Relaxed surfaces of NaO (P-62m)

Miller indices refer to the conventional cell with roughly a = 6.1 Å, c = 4.4 Å. A slab's termination, or an adsorbate's site, needn't be the most stable one. Unless it was free, the lattice is the bulk crystal's, which may come from another functional.

A (11-20) slab (24 Na and 24 O atoms), relaxed in r2SCAN with the first 18 atoms held:
48
Lattice="4.4353 0 0 0 10.6623 0 0 0 26.4116" pbc="T T F"
O 0.768 1.777 11.614
O 3.667 1.777 11.614
O 1.459 5.331 11.614
O 2.976 5.331 11.614
O 0.768 8.885 11.614
O 3.667 8.885 11.614
Na 0 3.732 12.537
Na 0 6.93 12.537
Na 0 0 12.846
Na 2.218 1.95 13.566
Na 2.218 8.712 13.566
Na 2.218 5.331 13.866
O 1.459 0 14.692
O 2.976 0 14.692
O 0.768 3.554 14.692
O 3.667 3.554 14.692
O 0.768 7.108 14.692
O 3.667 7.108 14.692
Na 2.218 1.954 7.664
Na 2.218 8.709 7.664
Na 2.218 5.331 7.869
O 0.763 3.546 8.508
O 3.672 3.546 8.508
O 0.763 7.116 8.508
O 3.672 7.116 8.508
O 1.457 0 8.572
O 2.979 0 8.572
Na 0 1.57 9.447
Na 0 9.092 9.447
Na 0 5.331 9.745
Na 2.218 3.374 10.511
Na 2.218 7.288 10.511
Na 2.218 0 10.804
Na 0 1.597 15.601
Na 0 9.066 15.601
Na 0 5.331 15.909
Na 2.218 3.355 16.674
Na 2.218 7.307 16.674
Na 2.218 0 16.941
O 0.77 1.773 17.755
O 3.665 1.773 17.755
O 1.462 5.331 17.797
O 2.974 5.331 17.797
O 0.77 8.889 17.755
O 3.665 8.889 17.755
Na 0 3.72 18.56
Na 0 6.942 18.56
Na 0 0 18.835

A (10-11) slab (36 Na and 36 O atoms), relaxed in r2SCAN:
72
Lattice="6.1559 0 0 0 13.8698 0 0 0 25.0488" pbc="T T F"
Na 4.437 13.589 7.442
Na 5.177 3.119 8.021
O 5.983 5.191 8.018
Na 2.076 9.898 8.029
O 3.01 12.074 7.955
O 6.086 0.949 8.333
Na 3.856 5.786 8.357
O 3.11 8.012 8.546
Na 0.961 12.678 8.498
O 3.126 3.59 9.043
O 0.089 10.679 9.072
O 3.078 13.09 9.114
Na 2.171 1.456 9.207
O 6.017 6.114 9.229
Na 5.293 8.293 9.179
O 6.114 1.759 9.626
Na 0.988 4.189 9.638
Na 4.083 11.01 9.734
O 3.113 8.903 9.788
O 3.111 4.606 10.201
Na 1.87 6.931 10.201
O 0.048 11.654 10.266
Na 4.993 13.759 10.425
Na 4.329 2.811 10.819
Na 1.249 9.79 10.886
Na 5.009 5.736 11.239
Na 1.963 12.68 11.32
O 3.062 0.962 11.377
O 6.144 7.978 11.403
Na 0.915 1.612 11.824
O 0.02 3.73 11.876
Na 3.993 8.543 11.889
O 3.103 10.78 11.97
Na 2.243 4.277 12.448
O 3.069 6.504 12.447
O 3.073 1.951 12.548
O 6.151 13.494 12.5
O 6.147 8.94 12.602
Na 5.321 11.168 12.6
O 0.025 4.665 13.078
Na 0.915 6.901 13.16
O 3.098 11.715 13.173
Na 3.993 13.833 13.225
O 3.066 7.467 13.645
O 6.14 0.613 13.672
Na 5.041 2.765 13.729
Na 1.931 9.709 13.81
Na 4.327 5.655 14.163
Na 1.252 12.634 14.23
Na 1.915 1.686 14.623
O 3.126 3.791 14.783
Na 4.948 8.514 14.848
O 0.034 10.839 14.847
Na 1.005 4.435 15.315
O 0.035 6.542 15.261
Na 4.066 11.256 15.411
O 3.036 13.686 15.423
Na 5.249 0.119 15.841
O 2.939 9.33 15.82
O 0 2.355 15.935
Na 2.215 7.152 15.869
O 3.167 4.766 15.977
O 0.048 11.855 16.005
O 0.032 7.433 16.503
Na 4.038 2.767 16.551
O 3.008 0.626 16.716
Na 0.778 9.659 16.692
Na 5.154 5.547 17.02
O 2.905 10.254 17.031
Na 2.099 12.326 17.028
O 6.088 3.371 17.093
Na 1.359 1.856 17.607

A (10-12) slab (30 Na and 30 O atoms), relaxed in r2SCAN with the first 24 atoms held:
60
Lattice="6.1559 0 0 0 11.548 0 0 0 25.1927" pbc="T T F"
Na 2.252 0.852 10.891
O 0 4.69 10.865
Na 1.232 6.626 10.891
O 0 8.561 10.918
O 3.078 3.049 11.547
Na 4.001 5.15 11.505
O 0 1.143 11.592
Na 5.03 10.599 11.64
O 3.078 7.186 12.238
Na 1.952 9.278 12.19
Na 0.923 3.18 12.325
O 0 5.28 12.283
Na 4.31 1.703 12.939
Na 5.33 7.477 12.939
O 3.078 11.316 12.912
O 3.078 3.639 12.965
Na 0.923 0.227 13.553
O 3.078 7.769 13.639
O 0 9.675 13.595
Na 1.952 5.677 13.688
Na 5.03 4.356 14.237
O 3.078 0.358 14.33
O 0 2.264 14.286
Na 4.001 9.805 14.372
Na 3.989 3.555 7.36
O 3.055 1.522 7.547
Na 0.9 1.78 8.004
O 5.999 3.649 8.249
O 3.099 5.633 8.159
Na 2.066 7.616 8.216
Na 4.086 11.539 8.752
O 3.014 2.028 8.936
Na 5.326 5.695 8.854
O 2.984 9.623 8.889
Na 1.808 4.084 9.406
O 0.07 7.964 9.499
Na 0.895 10.072 9.506
O 3.103 6.079 9.583
Na 5.037 2.692 10.095
O 6.114 0.556 10.171
Na 4.068 8.131 10.196
O 3.036 10.208 10.294
O 0.068 6.426 14.983
Na 1.271 8.375 14.97
O 6.135 10.261 15.029
Na 2.217 2.444 15.165
O 6.105 2.897 15.646
O 3.058 4.731 15.595
Na 4.09 6.767 15.647
Na 5.038 0.846 15.722
O 3.125 8.797 16.238
Na 0.919 4.834 16.401
O 0.104 6.993 16.406
Na 2.348 11.034 16.579
O 3.268 1.43 16.893
O 3.034 5.289 16.998
Na 5.253 9.059 16.958
Na 4.141 3.364 17.184
Na 2.101 7.26 17.638
O 3.137 9.205 17.686

A (21-32) slab (42 Na and 42 O atoms), relaxed in r2SCAN with the first 32 atoms held:
84
Lattice="7.5873 0 0 2.4019 12.864 0 0 0 25.3223" pbc="T T F"
Na 6.492 2.617 10.84
O 4.142 2.675 10.926
Na 4.612 5.004 10.891
O 7.043 4.841 10.959
O 7.845 11.583 11.417
O 1.953 7.321 11.456
Na 1.653 5.05 11.586
Na 7.109 7.197 11.582
Na 9.363 9.722 11.837
O 0.353 1.198 11.915
O 3.255 3.364 11.947
Na 4.15 7.825 11.884
Na 6.397 10.056 12.331
O 4.046 10.114 12.418
Na 4.516 12.443 12.383
O 6.948 12.28 12.45
O 7.043 1.896 12.947
O 5.348 6.158 12.909
Na 4.612 1.772 13.073
Na 9.145 12.488 13.078
Na 6.866 4.297 13.328
Na 1.653 2.4 13.375
O 7.845 8.637 13.406
O 3.159 10.803 13.438
Na 3.9 4.63 13.823
O 1.549 4.689 13.909
O 4.45 6.855 13.942
Na 2.019 7.018 13.874
O 2.851 0.732 14.4
O 6.948 9.334 14.439
Na 6.648 7.063 14.569
Na 4.516 9.211 14.565
Na 9.436 11.301 7.485
O 5.486 4.591 7.642
Na 1.767 0.631 7.891
Na 7.425 2.921 7.932
O 6.957 0.602 7.985
O 2.084 2.747 8.081
Na 4.298 2.753 8.195
O 2.71 9.51 8.419
O 4.602 5.303 8.537
Na 2.367 4.811 8.702
Na 4.373 7.691 8.825
O 6.049 1.291 8.93
Na 6.738 5.829 8.93
O 5.356 11.975 9.005
O 6.636 8.094 9.379
Na 8.941 8.077 9.389
O 9.436 10.259 9.459
Na 7.023 10.411 9.508
O 7.95 4.204 9.916
Na 4.104 10.412 9.992
O 4.48 12.665 10.036
Na 9.675 12.614 10.147
Na 4.298 0.4 10.297
Na 1.898 2.257 10.308
O 2.808 6.634 10.379
O 5.751 8.714 10.453
Na 9.136 9.84 14.846
O 5.312 3.276 14.941
Na 6.718 11.761 14.936
O 8.326 5.411 14.971
Na 3.768 12.102 15.252
O 9.021 12.142 15.328
O 2.019 1.401 15.47
Na 7.096 1.661 15.516
Na 1.949 3.667 16.005
O 4.363 3.932 15.95
O 2.633 8.151 15.98
Na 4.232 1.644 16.102
Na 4.297 6.315 16.221
O 5.082 10.676 16.418
O 8.185 12.779 16.412
Na 6.514 4.326 16.735
O 6.454 6.75 16.818
Na 6.868 9.14 16.812
Na 8.674 6.749 16.894
O 1.739 8.918 16.972
O 7.993 2.792 17.3
Na 9.452 11.23 17.374
O 4.168 11.381 17.384
O 5.541 7.53 17.646
Na 3.947 9.102 17.638
Na 1.466 0.921 17.679
